Relaxed point defects in Ba3K5Hf4Bi4O24 (P-42m)

Each is one defect in a periodic cell, named by the atoms that it adds and removes. Nearby atoms may have rearranged, and its site needn't be the most stable one. Unless it was free, the lattice is the bulk crystal's, which may come from another functional.

One O vacancy (Ba6Bi8Hf8K10O47), relaxed in r2SCAN:
79
Lattice="-8.3308 -8.3308 0 0 8.3308 8.3353 -16.6616 16.6616 16.6706" pbc="T T T"
O -6.295 -4.113 2.065
O -2.092 -0.012 2.08
Bi -2.088 2.086 2.09
O -6.278 -2.044 4.172
K -4.16 0.026 4.186
K -4.131 4.138 4.187
K -0.047 4.205 4.22
Bi -10.42 -2.085 6.238
O -6.324 -0.008 6.239
Bi -6.241 2.09 6.246
O -8.315 -2.036 6.261
O -10.343 0.019 6.256
O -8.342 2.049 6.258
O -6.212 4.185 6.287
O -2.124 4.161 6.287
O -4.18 6.232 6.282
Hf -6.234 6.254 6.262
K -12.489 0.022 8.318
Ba -8.4 0.015 8.262
O -14.584 2.081 8.342
O -10.397 2.089 8.326
Ba -12.465 4.137 8.308
K -8.367 4.201 8.282
Ba -4.121 4.19 8.293
O -6.249 6.246 8.329
O -10.413 6.255 8.348
O -12.507 2.155 10.38
O -14.625 4.105 10.382
O -10.392 4.18 10.381
Bi -14.581 6.086 10.432
Hf -10.409 6.249 10.43
O -12.528 6.279 10.387
Bi -6.241 6.305 10.425
O -8.335 6.35 10.411
O -10.381 8.321 10.412
O -6.27 8.352 10.406
O -8.326 10.314 10.412
Hf -6.231 10.391 10.432
O -14.604 10.258 12.441
O -10.38 6.283 12.486
O -14.598 6.456 12.46
Ba -8.345 8.353 12.506
O -10.386 10.391 12.512
O -6.282 10.377 12.492
K -12.452 12.524 12.535
K -8.364 12.46 12.54
Ba -16.731 8.346 12.573
K -12.431 8.343 12.571
Bi -18.755 6.244 14.579
O -16.646 6.291 14.579
O -18.674 8.349 14.585
O -14.656 8.32 14.62
O -16.673 10.38 14.58
Bi -14.572 10.42 14.574
O -12.487 10.442 14.614
Hf -10.43 10.441 14.562
O -14.545 12.518 14.622
O -10.455 12.491 14.624
O -12.513 14.564 14.63
K -20.763 8.34 16.601
K -16.684 12.463 16.631
Ba -16.679 8.356 16.664
O -22.919 10.302 16.736
O -18.747 10.419 16.656
O -18.729 14.583 16.686
O -14.586 14.738 16.72
O -20.885 10.391 18.721
O -18.734 12.521 18.715
O -20.824 14.505 18.718
Bi -18.759 10.423 18.759
Hf -22.913 10.651 18.77
Hf -18.79 14.585 18.769
O -16.604 14.871 18.755
O -16.588 18.51 18.752
O -18.702 14.607 20.819
O -18.701 18.726 20.844
Hf -22.894 14.583 22.882
Hf -18.763 18.772 22.908
O -20.819 18.772 22.967
